Relaxed structures: ZnSe/Ge on ZnSe(110)

Each layer is strained to the substrate's lattice, and an alloy is one quasirandom cell.

A superlattice of the two layers (Ge16Se8Zn8), relaxed in r2SCAN:
32
Lattice="3.993 0 0 0 5.647 0 0 0 31.9578" pbc="T T T"
Zn 3.992 5.625 0.938
Se 1.995 4.141 1.025
Se 3.992 1.258 3.035
Zn 1.995 2.655 3.002
Se 1.996 4.087 4.985
Zn 3.992 5.495 5.019
Se 0 1.265 7.003
Zn 1.996 2.674 6.979
Se 1.997 4.089 8.967
Zn 0 5.498 8.993
Se 0.001 1.264 10.987
Zn 1.997 2.672 10.951
Se 1.998 4.081 12.937
Zn 0.001 5.479 12.971
Se 0.001 1.318 14.947
Zn 1.998 2.802 15.034
Ge 1.997 4.282 16.911
Ge 0.001 0.029 17.075
Ge 0.001 1.586 18.968
Ge 1.997 2.996 18.981
Ge 0 0.151 20.958
Ge 1.997 4.387 20.985
Ge 0 1.565 22.956
Ge 1.997 2.977 22.979
Ge 0 0.153 24.951
Ge 1.996 4.389 24.975
Ge 0 1.563 26.945
Ge 1.996 2.975 26.973
Ge 3.992 0.173 28.949
Ge 1.996 4.41 28.963
Ge 1.996 2.853 30.856
Ge 3.992 1.459 31.02
